Relaxed structures from a DFT study of these cases:
- Si(NCO)4 adsorbed on amorphous SiO2 with 4.1 OH per nm²
- the reaction O-H* + Si(NCO)4 → O-Si(NCO)3* + HNCO on amorphous SiO2 with 4.1 OH per nm²

They can include metastable forms and reference structures, such as a clean host or a free molecule. Learned potentials proposed many of the starting structures, and made any amorphous part.

A slab (C4H12N4O64Si30), relaxed in r2SCAN+rVV10 with the first 34 atoms held:
114
Lattice="12.0481 0 0 -0.1842 12.0409 0 0 0 32.5" pbc="T T F"
H 6.495 8.504 6
H 1.397 2.37 6.221
H 5.891 4.253 6.189
H 11.44 11.547 6.236
O 0.269 11.59 6.618
O 0.771 2.226 6.933
O 8.161 3.645 7.092
H 10.634 4.226 7.212
Si 6.606 3.958 7.436
Si 6.571 8.685 7.449
Si 0.771 0.764 7.654
O 7.192 10.182 7.744
H 2.94 4.14 7.884
Si 9.444 3.98 8.027
O 5.941 2.668 8.148
O 7.549 7.546 8.092
O 5.076 8.57 8.086
O 2.237 0.405 8.21
O 6.488 5.182 8.481
O 9.145 0.083 8.704
O 11.695 0.874 8.784
O 9.067 5.368 8.81
O 3.884 10.753 8.875
O 9.703 2.679 8.951
Si 7.654 6.183 8.968
Si 7.948 10.878 9
Si 3.326 0.06 9.346
Si 10.2 1.178 9.301
Si 4.285 9.267 9.312
O 8.806 9.659 9.647
O 2.968 8.441 9.835
O 6.863 11.426 10.101
O 5.329 9.28 10.562
O 2.308 11.819 10.685
Si 3.021 4.301 9.329
O 3.014 5.897 9.463
O 4.47 1.163 9.663
Si 5.369 2.512 9.669
O 4.396 3.752 9.957
O 1.822 3.61 10.177
O 7.316 6.417 10.539
Si 2.849 7.022 10.577
O 6.537 2.611 10.805
O 10.356 1.093 10.901
Si 9.2 9.468 11.214
O 1.407 6.785 11.289
O 11.731 3.282 11.541
O 10.691 9.975 11.497
O 4.127 7.035 11.59
Si 1.298 3.316 11.681
O 8.996 7.955 11.712
Si 7.115 11.49 11.705
O 9.048 3.185 11.754
Si 10.455 2.367 11.906
Si 4.954 8.412 11.913
O 7.976 0.859 12.039
Si 7.62 2.432 12.001
Si 7.645 7.09 11.964
Si 2.006 0.284 12.14
O 8.184 10.358 12.1
O 1.94 1.917 12.229
O 0.333 11.777 12.365
O 6.399 8.007 12.491
O 4.694 4.114 12.734
O 1.66 4.574 12.682
O 5.873 11.326 12.73
Si 1.157 6.129 12.755
O 3.958 9.268 12.847
Si 11.435 10.56 12.806
O 7.907 6.073 13.191
O 2.76 11.633 13.272
O 10.721 1.838 13.4
O 11.69 6.168 13.351
O 0.252 9.307 13.354
O 7.184 2.758 13.527
C 4.871 4.662 13.743
O 1.96 7.156 13.741
O 10.367 11.206 13.865
Si 3.368 10.289 13.956
Si 1.178 8.454 14.383
Si 5.963 11.289 14.381
Si 10.351 0.68 14.468
H 8.043 10.478 14.612
Si 8.209 6.523 14.738
O 9.675 7.248 14.738
O 8.799 0.932 14.842
N 5.106 5.251 14.767
Si 11.159 6.642 14.835
Si 7.44 1.846 14.877
O 2.291 9.502 14.89
O 7.137 10.27 14.872
O 4.578 10.69 14.929
O 6.265 0.74 14.952
H 7.064 8.437 15.156
O 7.1 7.49 15.384
O 0.138 7.77 15.428
O 11.347 0.76 15.733
O 8.307 5.191 15.671
O 11.029 5.364 15.835
H 11.712 4.68 15.869
H 11.683 1.61 16.025
O 1.052 3.475 16.007
H 7.598 3.725 15.999
H 9.213 5.045 15.999
O 7.36 2.789 16.162
C 2.051 4.067 16.219
Si 4.466 5.6 16.291
N 4.024 7.223 16.417
N 3.039 4.671 16.47
C 4.407 8.208 17.006
N 5.498 5.142 17.525
O 4.718 9.182 17.552
C 6.555 5.075 18.093
O 7.546 4.985 18.691

A slab (C4H12N4O64Si30), relaxed in r2SCAN+rVV10 with the first 34 atoms held:
114
Lattice="12.0481 0 0 -0.1842 12.0409 0 0 0 32.5" pbc="T T F"
H 6.495 8.504 6
H 1.397 2.37 6.221
H 5.891 4.253 6.189
H 11.44 11.547 6.236
O 0.269 11.59 6.618
O 0.771 2.226 6.933
O 8.161 3.645 7.092
H 10.634 4.226 7.212
Si 6.606 3.958 7.436
Si 6.571 8.685 7.449
Si 0.771 0.764 7.654
O 7.192 10.182 7.744
H 2.94 4.14 7.884
Si 9.444 3.98 8.027
O 5.941 2.668 8.148
O 7.549 7.546 8.092
O 5.076 8.57 8.086
O 2.237 0.405 8.21
O 6.488 5.182 8.481
O 9.145 0.083 8.704
O 11.695 0.874 8.784
O 9.067 5.368 8.81
O 3.884 10.753 8.875
O 9.703 2.679 8.951
Si 7.654 6.183 8.968
Si 7.948 10.878 9
Si 3.326 0.06 9.346
Si 10.2 1.178 9.301
Si 4.285 9.267 9.312
O 8.806 9.659 9.647
O 2.968 8.441 9.835
O 6.863 11.426 10.101
O 5.329 9.28 10.562
O 2.308 11.819 10.685
Si 3.023 4.301 9.329
O 3.013 5.898 9.461
O 4.469 1.165 9.663
Si 5.369 2.513 9.669
O 4.399 3.755 9.958
O 1.824 3.609 10.177
O 7.315 6.419 10.537
Si 2.849 7.021 10.576
O 6.537 2.611 10.806
O 10.355 1.093 10.901
Si 9.2 9.47 11.213
O 1.406 6.784 11.287
O 11.731 3.281 11.538
O 10.691 9.981 11.495
O 4.129 7.032 11.588
Si 1.298 3.316 11.681
O 8.998 7.955 11.71
Si 7.114 11.488 11.705
O 9.047 3.183 11.753
Si 10.455 2.367 11.905
Si 4.954 8.41 11.913
O 7.973 0.857 12.043
Si 7.619 2.431 12.003
Si 7.646 7.092 11.962
Si 2.009 0.284 12.141
O 8.184 10.358 12.1
O 1.94 1.917 12.229
O 0.336 11.776 12.369
O 6.401 8.008 12.491
O 1.66 4.574 12.681
O 5.872 11.317 12.729
O 4.651 4.031 12.763
Si 1.156 6.128 12.753
O 3.955 9.264 12.845
Si 11.432 10.562 12.808
O 7.911 6.07 13.182
O 2.767 11.634 13.271
O 10.722 1.84 13.399
O 11.69 6.163 13.354
O 0.242 9.305 13.355
O 7.184 2.758 13.529
C 4.827 4.649 13.732
O 1.958 7.159 13.736
O 10.365 11.21 13.865
Si 3.368 10.287 13.955
Si 1.174 8.455 14.379
Si 5.964 11.28 14.38
Si 10.351 0.684 14.47
H 8.044 10.466 14.611
N 5.054 5.314 14.71
Si 8.214 6.509 14.731
O 9.677 7.241 14.739
O 8.801 0.939 14.847
Si 11.161 6.637 14.839
O 6.266 0.732 14.947
Si 7.436 1.844 14.878
O 2.284 9.506 14.885
O 7.138 10.261 14.872
O 4.58 10.68 14.93
H 7.054 8.411 15.157
O 7.103 7.466 15.387
O 0.14 7.767 15.429
O 8.318 5.167 15.647
O 11.35 0.765 15.733
O 11.032 5.363 15.842
H 11.722 4.687 15.898
H 11.7 1.613 16.015
O 1.064 3.484 16.043
H 7.59 3.716 16.006
H 9.221 5.028 15.988
O 7.339 2.783 16.166
C 2.065 4.079 16.237
Si 4.45 5.657 16.25
N 3.964 7.266 16.361
N 3.056 4.685 16.473
C 4.116 8.256 17.036
N 5.519 5.243 17.468
O 4.213 9.236 17.647
C 6.578 5.215 18.034
O 7.574 5.156 18.629

A slab (C4H12N4O64Si30), relaxed in r2SCAN+rVV10 with the first 34 atoms held:
114
Lattice="12.0481 0 0 -0.1842 12.0409 0 0 0 32.5" pbc="T T F"
H 6.495 8.504 6
H 1.397 2.37 6.221
H 5.891 4.253 6.189
H 11.44 11.547 6.236
O 0.269 11.59 6.618
O 0.771 2.226 6.933
O 8.161 3.645 7.092
H 10.634 4.226 7.212
Si 6.606 3.958 7.436
Si 6.571 8.685 7.449
Si 0.771 0.764 7.654
O 7.192 10.182 7.744
H 2.94 4.14 7.884
Si 9.444 3.98 8.027
O 5.941 2.668 8.148
O 7.549 7.546 8.092
O 5.076 8.57 8.086
O 2.237 0.405 8.21
O 6.488 5.182 8.481
O 9.145 0.083 8.704
O 11.695 0.874 8.784
O 9.067 5.368 8.81
O 3.884 10.753 8.875
O 9.703 2.679 8.951
Si 7.654 6.183 8.968
Si 7.948 10.878 9
Si 3.326 0.06 9.346
Si 10.2 1.178 9.301
Si 4.285 9.267 9.312
O 8.806 9.659 9.647
O 2.968 8.441 9.835
O 6.863 11.426 10.101
O 5.329 9.28 10.562
O 2.308 11.819 10.685
Si 3.019 4.296 9.329
O 3.025 5.893 9.457
O 4.474 1.159 9.665
Si 5.37 2.509 9.668
O 4.386 3.738 9.967
O 1.813 3.608 10.173
O 7.323 6.422 10.535
Si 2.853 7.019 10.57
O 6.541 2.608 10.798
O 10.355 1.096 10.902
Si 9.195 9.474 11.216
O 1.409 6.768 11.273
O 10.678 10.009 11.503
O 11.738 3.27 11.569
O 4.124 7.042 11.585
Si 1.305 3.313 11.683
O 9 7.96 11.72
Si 7.107 11.49 11.706
O 9.047 3.177 11.78
Si 10.454 2.356 11.925
Si 4.962 8.406 11.913
O 7.967 0.858 12.046
Si 7.611 2.433 12.007
Si 7.656 7.078 11.967
Si 2.019 0.284 12.141
O 8.175 10.357 12.104
O 1.965 1.92 12.236
O 0.342 11.792 12.385
O 6.404 7.986 12.498
O 4.976 4.493 12.638
O 1.697 4.57 12.675
Si 1.181 6.124 12.747
O 5.867 11.317 12.731
Si 11.422 10.588 12.815
O 3.976 9.262 12.857
O 7.945 6.038 13.166
O 2.787 11.63 13.257
O 10.72 1.818 13.414
O 11.719 6.149 13.351
O 0.227 9.323 13.356
O 7.132 2.757 13.52
O 1.97 7.185 13.708
C 4.692 4.624 13.756
O 10.375 11.234 13.893
Si 3.376 10.285 13.96
Si 1.175 8.469 14.357
Si 5.958 11.271 14.383
Si 10.299 0.705 14.51
H 8.025 10.414 14.55
Si 8.264 6.414 14.727
O 8.746 0.977 14.846
Si 11.216 6.607 14.848
O 9.714 7.161 14.764
O 6.218 0.729 14.946
Si 7.37 1.857 14.877
N 4.427 4.814 14.914
O 2.284 9.508 14.879
O 7.131 10.255 14.873
O 4.575 10.679 14.948
H 7.02 8.252 15.176
O 7.119 7.314 15.398
O 0.164 7.77 15.42
O 8.413 5.038 15.587
H -0.004 0.621 15.929
O 1.959 0.652 15.897
O 11.123 0.898 15.877
O 11.178 5.333 15.863
C 2.499 1.687 16
H 9.303 4.899 15.951
N 3.054 2.734 16.103
H 7.575 3.688 16.064
H -0.038 4.925 16.128
O 7.202 2.788 16.167
Si 3.638 4.306 16.309
N 2.27 5.298 16.601
C 2.136 6.298 17.281
N 4.652 4.389 17.643
O 1.941 7.249 17.912
C 5.771 4.539 18.067
O 6.815 4.69 18.548

A slab (C4H12N4O64Si30), relaxed in r2SCAN+rVV10 with the first 34 atoms held:
114
Lattice="12.0481 0 0 -0.1842 12.0409 0 0 0 32.5" pbc="T T F"
H 6.495 8.504 6
H 1.397 2.37 6.221
H 5.891 4.253 6.189
H 11.44 11.547 6.236
O 0.269 11.59 6.618
O 0.771 2.226 6.933
O 8.161 3.645 7.092
H 10.634 4.226 7.212
Si 6.606 3.958 7.436
Si 6.571 8.685 7.449
Si 0.771 0.764 7.654
O 7.192 10.182 7.744
H 2.94 4.14 7.884
Si 9.444 3.98 8.027
O 5.941 2.668 8.148
O 7.549 7.546 8.092
O 5.076 8.57 8.086
O 2.237 0.405 8.21
O 6.488 5.182 8.481
O 9.145 0.083 8.704
O 11.695 0.874 8.784
O 9.067 5.368 8.81
O 3.884 10.753 8.875
O 9.703 2.679 8.951
Si 7.654 6.183 8.968
Si 7.948 10.878 9
Si 3.326 0.06 9.346
Si 10.2 1.178 9.301
Si 4.285 9.267 9.312
O 8.806 9.659 9.647
O 2.968 8.441 9.835
O 6.863 11.426 10.101
O 5.329 9.28 10.562
O 2.308 11.819 10.685
Si 3.018 4.295 9.33
O 3.023 5.891 9.461
O 4.475 1.158 9.663
Si 5.37 2.509 9.668
O 4.384 3.736 9.973
O 1.809 3.604 10.17
O 7.324 6.42 10.536
Si 2.851 7.02 10.57
O 6.541 2.606 10.799
O 10.358 1.097 10.902
Si 9.194 9.471 11.216
O 1.407 6.771 11.275
O 10.678 10.004 11.501
O 11.738 3.272 11.577
O 4.12 7.047 11.587
Si 1.305 3.313 11.683
O 8.998 7.959 11.72
Si 7.108 11.491 11.706
O 9.049 3.177 11.785
Si 10.456 2.354 11.929
Si 4.962 8.407 11.914
O 7.972 0.858 12.04
Si 7.613 2.432 12.007
Si 7.655 7.075 11.968
Si 2.018 0.283 12.141
O 8.175 10.357 12.105
O 1.963 1.918 12.233
O 0.343 11.787 12.383
O 6.403 7.985 12.498
O 5.121 4.609 12.621
O 1.708 4.57 12.67
Si 1.185 6.122 12.748
O 5.868 11.325 12.732
Si 11.426 10.579 12.811
O 3.978 9.268 12.857
O 7.949 6.04 13.17
O 0.234 9.315 13.348
O 2.785 11.634 13.261
O 10.723 1.809 13.416
O 11.723 6.144 13.352
O 7.131 2.751 13.52
C 4.792 4.613 13.735
O 1.976 7.18 13.711
O 10.381 11.221 13.893
Si 3.376 10.287 13.961
Si 1.179 8.464 14.357
Si 5.957 11.275 14.384
Si 10.3 0.691 14.507
H 8.019 10.403 14.525
Si 8.262 6.424 14.73
O 8.747 0.964 14.834
Si 11.216 6.605 14.847
O 9.716 7.165 14.762
Si 7.377 1.853 14.878
N 4.494 4.663 14.899
O 2.285 9.506 14.878
O 7.13 10.255 14.868
O 4.574 10.684 14.948
O 6.219 0.729 14.954
H 7.022 8.27 15.167
O 7.119 7.332 15.392
O 0.164 7.768 15.418
O 8.404 5.056 15.604
N 2.82 2.646 15.765
O 11.123 0.883 15.876
C 2.386 1.543 15.893
H 9.3 4.906 15.948
O 11.17 5.329 15.859
O 1.935 0.465 15.969
H 11.995 0.489 15.975
H 7.576 3.692 16.064
H -0.051 4.897 16.099
O 7.23 2.781 16.169
Si 3.553 4.114 16.179
N 2.271 5.214 16.479
C 2.236 6.246 17.121
N 4.468 3.949 17.575
O 2.135 7.233 17.719
C 5.524 4.091 18.139
O 6.5 4.222 18.75

A slab (C4H12N4O64Si30), relaxed in r2SCAN+rVV10 with the first 34 atoms held:
114
Lattice="12.0481 0 0 -0.1842 12.0409 0 0 0 32.5" pbc="T T F"
H 6.495 8.504 6
H 1.397 2.37 6.221
H 5.891 4.253 6.189
H 11.44 11.547 6.236
O 0.269 11.59 6.618
O 0.771 2.226 6.933
O 8.161 3.645 7.092
H 10.634 4.226 7.212
Si 6.606 3.958 7.436
Si 6.571 8.685 7.449
Si 0.771 0.764 7.654
O 7.192 10.182 7.744
H 2.94 4.14 7.884
Si 9.444 3.98 8.027
O 5.941 2.668 8.148
O 7.549 7.546 8.092
O 5.076 8.57 8.086
O 2.237 0.405 8.21
O 6.488 5.182 8.481
O 9.145 0.083 8.704
O 11.695 0.874 8.784
O 9.067 5.368 8.81
O 3.884 10.753 8.875
O 9.703 2.679 8.951
Si 7.654 6.183 8.968
Si 7.948 10.878 9
Si 3.326 0.06 9.346
Si 10.2 1.178 9.301
Si 4.285 9.267 9.312
O 8.806 9.659 9.647
O 2.968 8.441 9.835
O 6.863 11.426 10.101
O 5.329 9.28 10.562
O 2.308 11.819 10.685
Si 3.014 4.294 9.331
O 3.015 5.891 9.465
O 4.474 1.158 9.663
Si 5.369 2.51 9.669
O 4.38 3.736 9.977
O 1.804 3.602 10.168
O 7.323 6.421 10.535
Si 2.85 7.022 10.574
O 6.538 2.611 10.802
O 10.361 1.097 10.902
Si 9.196 9.471 11.215
O 1.409 6.779 11.286
O 10.682 10 11.495
O 11.736 3.273 11.584
O 4.121 7.048 11.586
Si 1.303 3.312 11.682
O 8.999 7.959 11.718
Si 7.11 11.49 11.706
O 9.049 3.177 11.787
Si 10.455 2.352 11.931
Si 4.964 8.406 11.914
O 7.975 0.859 12.029
Si 7.614 2.431 12.006
Si 7.656 7.074 11.968
Si 2.02 0.283 12.141
O 8.18 10.359 12.105
O 1.962 1.917 12.228
O 0.348 11.778 12.386
O 6.405 7.985 12.498
O 5.175 4.672 12.645
O 1.711 4.569 12.667
O 5.873 11.327 12.736
Si 1.189 6.119 12.755
Si 11.435 10.564 12.806
O 3.979 9.271 12.853
O 7.96 6.039 13.166
O 0.238 9.295 13.338
O 2.789 11.644 13.265
O 10.719 1.799 13.417
O 11.726 6.143 13.358
O 7.133 2.74 13.522
C 4.826 4.415 13.724
O 1.982 7.168 13.728
O 10.391 11.201 13.895
Si 3.376 10.289 13.958
Si 1.182 8.459 14.361
Si 5.956 11.272 14.388
Si 10.298 0.671 14.497
H 8.014 10.394 14.535
Si 8.265 6.415 14.728
O 8.74 0.931 14.809
O 9.716 7.162 14.77
Si 7.383 1.839 14.877
N 4.517 4.147 14.852
Si 11.217 6.604 14.852
O 2.279 9.514 14.866
O 7.123 10.245 14.872
O 4.571 10.683 14.949
O 6.216 0.726 14.963
H 7.004 8.246 15.167
O 7.109 7.309 15.391
O 0.161 7.771 15.422
O 8.412 5.045 15.598
N 2.525 2.456 15.759
O 11.124 0.871 15.865
C 2.221 1.315 15.948
H 9.313 4.89 15.927
O 11.174 5.327 15.863
H 11.886 0.315 16.049
O 1.868 0.209 16.087
H 7.594 3.677 16.068
Si 3.481 3.804 16.126
H -0.052 4.88 16.092
O 7.277 2.757 16.179
N 2.382 5.1 16.354
C 2.577 6.242 16.721
O 2.697 7.343 17.062
N 4.339 3.528 17.538
C 5.337 3.597 18.211
O 6.25 3.65 18.923

A slab (C4H12N4O64Si30), relaxed in r2SCAN+rVV10 with the first 34 atoms held:
114
Lattice="12.0481 0 0 -0.1842 12.0409 0 0 0 32.5" pbc="T T F"
H 6.495 8.504 6
H 1.397 2.37 6.221
H 5.891 4.253 6.189
H 11.44 11.547 6.236
O 0.269 11.59 6.618
O 0.771 2.226 6.933
O 8.161 3.645 7.092
H 10.634 4.226 7.212
Si 6.606 3.958 7.436
Si 6.571 8.685 7.449
Si 0.771 0.764 7.654
O 7.192 10.182 7.744
H 2.94 4.14 7.884
Si 9.444 3.98 8.027
O 5.941 2.668 8.148
O 7.549 7.546 8.092
O 5.076 8.57 8.086
O 2.237 0.405 8.21
O 6.488 5.182 8.481
O 9.145 0.083 8.704
O 11.695 0.874 8.784
O 9.067 5.368 8.81
O 3.884 10.753 8.875
O 9.703 2.679 8.951
Si 7.654 6.183 8.968
Si 7.948 10.878 9
Si 3.326 0.06 9.346
Si 10.2 1.178 9.301
Si 4.285 9.267 9.312
O 8.806 9.659 9.647
O 2.968 8.441 9.835
O 6.863 11.426 10.101
O 5.329 9.28 10.562
O 2.308 11.819 10.685
Si 3.021 4.3 9.329
O 3.013 5.897 9.462
O 4.47 1.164 9.663
Si 5.369 2.513 9.67
O 4.397 3.754 9.959
O 1.822 3.608 10.176
O 7.315 6.419 10.537
Si 2.849 7.021 10.576
O 6.537 2.612 10.807
O 10.354 1.092 10.901
Si 9.201 9.47 11.213
O 1.406 6.785 11.287
O 11.731 3.28 11.542
O 10.692 9.98 11.493
O 4.129 7.033 11.588
Si 1.298 3.315 11.681
O 8.998 7.956 11.711
Si 7.114 11.488 11.705
O 9.047 3.182 11.757
Si 10.454 2.365 11.908
Si 4.954 8.41 11.913
O 7.972 0.857 12.043
Si 7.618 2.431 12.005
Si 7.646 7.092 11.962
Si 2.01 0.284 12.141
O 8.185 10.359 12.1
O 1.941 1.917 12.228
O 0.338 11.774 12.37
O 6.4 8.007 12.492
O 1.661 4.574 12.679
O 5.873 11.317 12.729
O 4.659 4.06 12.763
Si 1.158 6.128 12.753
O 3.956 9.265 12.845
Si 11.434 10.56 12.806
O 7.911 6.07 13.182
O 2.769 11.636 13.271
O 10.722 1.834 13.401
O 11.693 6.165 13.353
O 0.244 9.301 13.351
O 7.181 2.757 13.53
C 4.84 4.664 13.739
O 1.961 7.157 13.737
O 10.365 11.205 13.863
Si 3.369 10.288 13.955
Si 1.176 8.454 14.377
Si 5.965 11.279 14.38
Si 10.348 0.678 14.469
H 8.041 10.452 14.591
N 5.075 5.314 14.726
Si 8.219 6.507 14.73
O 9.68 7.24 14.735
O 8.799 0.94 14.848
Si 11.165 6.637 14.838
O 6.265 0.73 14.949
Si 7.433 1.844 14.88
O 2.284 9.507 14.884
O 7.139 10.258 14.87
O 4.581 10.679 14.931
H 7.055 8.407 15.161
O 7.109 7.463 15.391
O 0.143 7.767 15.429
O 8.325 5.164 15.644
O 11.347 0.747 15.733
O 11.038 5.364 15.842
H 11.742 4.706 15.92
H 7.584 3.716 16.011
H 9.227 5.024 15.985
H 11.633 1.596 16.077
O 1.089 3.532 16.096
O 7.338 2.781 16.169
C 2.096 4.117 16.287
Si 4.483 5.682 16.264
N 3.992 7.292 16.351
N 3.097 4.707 16.52
C 4.12 8.277 17.04
N 5.565 5.289 17.477
O 4.198 9.251 17.663
C 6.628 5.335 18.036
O 7.628 5.343 18.627

A slab (H12O60Si29), relaxed in r2SCAN+rVV10 with the first 34 atoms held:
101
Lattice="12.0481 0 0 -0.1842 12.0409 0 0 0 32.5" pbc="T T F"
H 6.495 8.504 6
H 1.397 2.37 6.221
H 5.891 4.253 6.189
H 11.44 11.547 6.236
O 0.269 11.59 6.618
O 0.771 2.226 6.933
O 8.161 3.645 7.092
H 10.634 4.226 7.212
Si 6.606 3.958 7.436
Si 6.571 8.685 7.449
Si 0.771 0.764 7.654
O 7.192 10.182 7.744
H 2.94 4.14 7.884
Si 9.444 3.98 8.027
O 5.941 2.668 8.148
O 7.549 7.546 8.092
O 5.076 8.57 8.086
O 2.237 0.405 8.21
O 6.488 5.182 8.481
O 9.145 0.083 8.704
O 11.695 0.874 8.784
O 9.067 5.368 8.81
O 3.884 10.753 8.875
O 9.703 2.679 8.951
Si 7.654 6.183 8.968
Si 7.948 10.878 9
Si 3.326 0.06 9.346
Si 10.2 1.178 9.301
Si 4.285 9.267 9.312
O 8.806 9.659 9.647
O 2.968 8.441 9.835
O 6.863 11.426 10.101
O 5.329 9.28 10.562
O 2.308 11.819 10.685
Si 3.008 4.295 9.329
O 3 5.89 9.464
O 4.471 1.166 9.663
Si 5.363 2.52 9.668
O 4.379 3.751 9.986
O 1.803 3.584 10.152
O 7.337 6.413 10.543
Si 2.845 7.022 10.575
O 6.525 2.648 10.808
O 10.357 1.091 10.9
Si 9.192 9.479 11.218
O 1.403 6.791 11.285
O 10.686 9.988 11.489
O 11.738 3.265 11.566
O 4.128 7.032 11.58
Si 1.305 3.303 11.671
O 9.001 7.968 11.732
Si 7.108 11.502 11.707
O 9.057 3.192 11.752
Si 10.454 2.356 11.914
Si 4.957 8.403 11.91
O 7.968 0.879 12.001
Si 7.623 2.451 11.988
Si 7.657 7.087 11.972
Si 2.009 0.28 12.138
O 8.179 10.374 12.102
O 1.96 1.912 12.222
O 0.331 11.784 12.343
O 6.404 8 12.48
O 1.703 4.566 12.64
Si 1.17 6.109 12.744
O 5.865 11.369 12.739
Si 11.458 10.551 12.788
O 3.978 9.263 12.859
O 7.927 6.079 13.205
O 11.705 6.126 13.341
O 0.279 9.294 13.311
O 2.745 11.612 13.271
O 10.694 1.808 13.407
O 7.181 2.773 13.514
O 1.963 7.139 13.735
O 10.435 11.181 13.893
Si 3.359 10.273 13.962
Si 1.168 8.433 14.362
Si 5.92 11.358 14.393
Si 10.312 0.642 14.457
O 8.723 0.8 14.722
Si 7.454 1.84 14.841
Si 8.145 6.539 14.761
Si 11.264 6.48 14.892
O 9.717 6.866 14.926
O 2.286 9.473 14.887
O 7.128 10.395 14.914
O 4.553 10.72 14.937
H 8.007 10.786 14.853
O 6.204 0.817 14.962
H 7.234 8.676 15.039
O 7.221 7.732 15.282
O 0.12 7.756 15.402
O 11.176 0.784 15.814
O 7.709 5.308 15.753
O 11.479 5.2 15.864
H 7.724 3.705 15.994
O 7.644 2.738 16.143
H 0.313 5.024 16.195
H 10.997 1.54 16.377
H 7.126 5.625 16.45

A slab (C3H11N3O63Si30), relaxed in r2SCAN+rVV10 with the first 34 atoms held:
110
Lattice="12.0481 0 0 -0.1842 12.0409 0 0 0 32.5" pbc="T T F"
H 6.495 8.504 6
H 1.397 2.37 6.221
H 5.891 4.253 6.189
H 11.44 11.547 6.236
O 0.269 11.59 6.618
O 0.771 2.226 6.933
O 8.161 3.645 7.092
H 10.634 4.226 7.212
Si 6.606 3.958 7.436
Si 6.571 8.685 7.449
Si 0.771 0.764 7.654
O 7.192 10.182 7.744
H 2.94 4.14 7.884
Si 9.444 3.98 8.027
O 5.941 2.668 8.148
O 7.549 7.546 8.092
O 5.076 8.57 8.086
O 2.237 0.405 8.21
O 6.488 5.182 8.481
O 9.145 0.083 8.704
O 11.695 0.874 8.784
O 9.067 5.368 8.81
O 3.884 10.753 8.875
O 9.703 2.679 8.951
Si 7.654 6.183 8.968
Si 7.948 10.878 9
Si 3.326 0.06 9.346
Si 10.2 1.178 9.301
Si 4.285 9.267 9.312
O 8.806 9.659 9.647
O 2.968 8.441 9.835
O 6.863 11.426 10.101
O 5.329 9.28 10.562
O 2.308 11.819 10.685
Si 3.021 4.285 9.325
O 3.023 5.882 9.445
O 4.472 1.163 9.66
Si 5.364 2.512 9.664
O 4.391 3.746 9.992
O 1.816 3.554 10.129
O 7.34 6.418 10.542
Si 2.857 7.012 10.554
O 6.538 2.618 10.793
O 10.337 1.091 10.903
O 1.403 6.77 11.234
Si 9.188 9.495 11.217
O 11.753 3.255 11.543
O 10.658 10.048 11.506
O 4.137 7.018 11.563
O 9.05 3.181 11.748
Si 1.323 3.283 11.652
O 9.03 7.974 11.698
Si 7.081 11.485 11.716
Si 10.461 2.363 11.908
Si 4.969 8.385 11.911
Si 7.62 2.442 11.983
Si 7.696 7.094 11.963
Si 1.994 0.261 12.14
O 7.931 0.862 12.086
O 8.137 10.343 12.098
O 1.969 1.897 12.222
O 0.308 11.799 12.369
O 6.413 7.96 12.498
O 1.756 4.553 12.594
Si 1.177 6.08 12.686
O 5.815 11.327 12.716
Si 11.388 10.607 12.834
O 3.986 9.218 12.881
O 8.069 6.078 13.159
O 11.713 6.02 13.276
O 2.716 11.562 13.26
O 10.695 1.85 13.409
O 0.154 9.329 13.398
O 7.141 2.832 13.493
O 1.904 7.153 13.68
O 10.339 11.269 13.896
Si 3.324 10.228 13.966
Si 1.079 8.404 14.358
Si 5.897 11.316 14.372
Si 10.291 0.726 14.499
Si 8.354 6.417 14.725
H 7.352 9.606 14.669
Si 7.361 1.888 14.808
O 6.176 0.803 14.904
O 8.764 1.109 14.904
Si 11.452 6.178 14.9
O 2.231 9.424 14.871
O 7.179 10.531 14.914
O 4.506 10.724 14.935
O 8.151 8.024 14.96
O 9.874 6.065 15.147
O 0.039 7.636 15.357
H 7.311 4.651 15.563
O 0.066 4.969 15.739
O 7.313 5.614 15.656
H 8.639 8.388 15.705
O 11.254 0.815 15.793
H 1.019 4.963 15.883
O 2.958 4.792 16.019
O 7.209 2.894 16.082
H 11.321 1.661 16.24
C 3.85 4.18 16.464
N 4.73 3.526 16.933
Si 6.271 3.005 17.407
C 5.919 0.343 18.085
O 5.537 11.241 18.059
N 6.139 1.524 18.188
N 6.962 4.109 18.469
C 7.495 5.187 18.556
O 8.019 6.21 18.726
